Relaxed structures from a DFT study of RhH(PF3)3 adsorbed on Si-terminated MnP-type RhSi(011) (axes b < a < c)

They can include metastable forms and reference structures, such as a clean host or a free molecule. Learned potentials proposed many of the starting structures, and made any amorphous part.

A slab (F9HP3Rh49Si48), relaxed in rev-vdW-DF2 with the first 48 atoms held:
110
Lattice="13.2151 0 0 -5.5688 11.9845 0 0 0 25" pbc="T T F"
Si 12.645 1.027 6
Si 5.431 1.414 6
Si 7.949 4.023 6
Si 0.735 4.41 6
Si 3.253 7.019 6
Si 9.255 7.406 6
Si -1.443 10.016 6
Si 4.559 10.403 6
Rh 10.353 0.718 6.726
Rh 1.421 2.201 6.726
Rh 5.657 3.714 6.726
Rh 9.94 5.197 6.726
Rh 0.961 6.71 6.726
Rh 5.244 8.194 6.726
Rh -3.735 9.707 6.726
Rh 0.548 11.19 6.726
Rh 3.475 0.243 6.992
Rh 7.711 1.756 6.992
Rh -1.221 3.239 6.992
Rh 3.015 4.752 6.992
Rh 7.298 6.235 6.992
Rh -1.681 7.748 6.992
Rh 2.602 9.231 6.992
Rh 6.838 10.744 6.992
Si 3.701 2.543 7.718
Si 9.702 2.93 7.718
Si -0.995 5.539 7.718
Si 5.006 5.926 7.718
Si 7.524 8.535 7.718
Si 0.31 8.922 7.718
Si 2.828 11.531 7.718
Si -4.386 11.918 7.718
Si 0.161 2.173 8.795
Si 6.162 2.559 8.795
Si 8.68 5.169 8.795
Si 1.466 5.556 8.795
Si 3.984 8.165 8.795
Si -3.23 8.552 8.795
Si -0.712 11.161 8.795
Si 5.289 11.548 8.795
Rh 6.848 0.35 9.521
Rh 11.084 1.863 9.521
Rh 2.152 3.346 9.521
Rh 6.388 4.859 9.521
Rh -2.544 6.343 9.521
Rh 1.692 7.856 9.521
Rh 5.975 9.339 9.521
Rh -3.004 10.852 9.521
Rh 4.223 1.395 9.732
Rh 8.444 2.926 9.736
Rh 3.747 5.917 9.733
Rh 8.047 7.386 9.731
Rh -0.953 8.91 9.736
Rh 3.353 10.39 9.741
Rh 7.569 11.908 9.733
Rh -0.476 4.387 9.753
Si 9.115 0.712 10.482
Si 1.931 1.081 10.479
Si 4.429 3.706 10.482
Si 10.438 4.106 10.459
Si -0.282 6.711 10.474
Si 5.756 7.076 10.485
Si 8.254 9.694 10.479
Si 1.056 10.073 10.488
Si 0.953 3.461 11.64
Si 5.611 0.457 11.66
Si 11.688 0.786 11.653
Si 7.009 3.79 11.665
Si 9.455 6.44 11.671
Si 2.325 6.803 11.666
Si 4.744 9.452 11.665
Si -2.381 9.775 11.668
Rh 3.311 0.168 12.263
Rh 7.696 1.567 12.252
Rh -1.326 3.129 12.258
Rh 3.019 4.585 12.267
Rh 7.146 6.16 12.262
Rh -1.685 7.563 12.285
Rh 2.446 9.169 12.275
Rh 6.837 10.568 12.257
Rh 0.72 1.165 12.503
Rh 5.013 2.64 12.498
Rh 9.24 4.116 12.477
Rh 0.323 5.637 12.457
Rh 4.547 7.162 12.508
Rh 8.84 8.628 12.497
Rh -0.16 10.154 12.505
Rh 4.142 11.636 12.505
Si 5.245 4.948 13.041
Si 0.546 7.939 13.046
Si 6.541 8.337 13.047
Si -4.152 10.935 13.04
Si 9.886 1.935 13.12
Si 2.717 2.344 13.052
Si -1.985 5.323 13.094
Si 1.825 11.339 13.065
H -0.977 2.787 13.911
Rh 10.817 3.466 14.917
F 7.484 3.775 15.511
F 0.585 4.797 15.572
F 8.592 5.921 15.567
F 11.74 0.338 15.666
P 8.923 4.388 15.716
P 10.811 1.544 16.068
P -0.903 4.68 16.083
F 9.465 0.757 16.311
F -1.167 6.201 16.408
F 8.907 4.351 17.303
F 11.249 1.657 17.578
F -0.59 4.206 17.553

A slab (F9HP3Rh49Si48), relaxed in rev-vdW-DF2 with the first 48 atoms held:
110
Lattice="13.2151 0 0 -5.5688 11.9845 0 0 0 25" pbc="T T F"
Si 12.645 1.027 6
Si 5.431 1.414 6
Si 7.949 4.023 6
Si 0.735 4.41 6
Si 3.253 7.019 6
Si 9.255 7.406 6
Si -1.443 10.016 6
Si 4.559 10.403 6
Rh 10.353 0.718 6.726
Rh 1.421 2.201 6.726
Rh 5.657 3.714 6.726
Rh 9.94 5.197 6.726
Rh 0.961 6.71 6.726
Rh 5.244 8.194 6.726
Rh -3.735 9.707 6.726
Rh 0.548 11.19 6.726
Rh 3.475 0.243 6.992
Rh 7.711 1.756 6.992
Rh -1.221 3.239 6.992
Rh 3.015 4.752 6.992
Rh 7.298 6.235 6.992
Rh -1.681 7.748 6.992
Rh 2.602 9.231 6.992
Rh 6.838 10.744 6.992
Si 3.701 2.543 7.718
Si 9.702 2.93 7.718
Si -0.995 5.539 7.718
Si 5.006 5.926 7.718
Si 7.524 8.535 7.718
Si 0.31 8.922 7.718
Si 2.828 11.531 7.718
Si -4.386 11.918 7.718
Si 0.161 2.173 8.795
Si 6.162 2.559 8.795
Si 8.68 5.169 8.795
Si 1.466 5.556 8.795
Si 3.984 8.165 8.795
Si -3.23 8.552 8.795
Si -0.712 11.161 8.795
Si 5.289 11.548 8.795
Rh 6.848 0.35 9.521
Rh 11.084 1.863 9.521
Rh 2.152 3.346 9.521
Rh 6.388 4.859 9.521
Rh -2.544 6.343 9.521
Rh 1.692 7.856 9.521
Rh 5.975 9.339 9.521
Rh -3.004 10.852 9.521
Rh 4.221 1.394 9.733
Rh 8.441 2.918 9.729
Rh -0.474 4.392 9.732
Rh 3.746 5.918 9.726
Rh 8.042 7.381 9.736
Rh -0.952 8.911 9.735
Rh 3.35 10.382 9.729
Rh 7.569 11.902 9.719
Si 9.126 0.704 10.48
Si 1.923 1.079 10.476
Si 4.427 3.701 10.462
Si 10.444 4.079 10.476
Si -0.271 6.704 10.488
Si 5.758 7.084 10.498
Si 8.264 9.681 10.499
Si 1.058 10.071 10.479
Si 11.706 0.789 11.65
Si 9.434 6.476 11.647
Si 5.614 0.457 11.659
Si 0.914 3.455 11.66
Si 7.023 3.792 11.657
Si 2.309 6.791 11.658
Si 4.761 9.445 11.673
Si -2.407 9.765 11.67
Rh 3.009 4.572 12.241
Rh 6.845 10.568 12.231
Rh 3.306 0.159 12.254
Rh 7.715 1.579 12.256
Rh -1.385 3.159 12.252
Rh 7.137 6.15 12.33
Rh -1.674 7.577 12.288
Rh 2.448 9.158 12.26
Rh 0.714 1.169 12.499
Rh 5.013 2.635 12.486
Rh 9.24 4.171 12.503
Rh 0.329 5.635 12.502
Rh 4.533 7.167 12.487
Rh -0.159 10.156 12.492
Rh 4.148 11.624 12.501
Rh 8.829 8.611 12.619
Si 9.942 1.946 13.04
Si 2.712 2.34 13.04
Si 5.223 4.939 12.982
Si -1.968 5.336 13.002
Si -4.169 10.945 13.04
Si 1.841 11.332 13.037
Si 0.552 7.947 13.05
Si 6.502 8.395 13.191
H 9.063 7.683 14.182
Rh 7.602 7.278 15.04
F 8.498 4.053 15.657
F 4.304 7.436 15.726
F 10.384 5.525 15.872
P 8.8 5.577 15.958
P 5.677 6.73 16.047
F 5.168 5.229 16.056
F -3.932 9.941 16.08
P 8.028 9.019 16.346
F 6.946 10.157 16.504
F 8.688 5.48 17.535
F 5.66 6.955 17.61
F 8.284 8.752 17.881
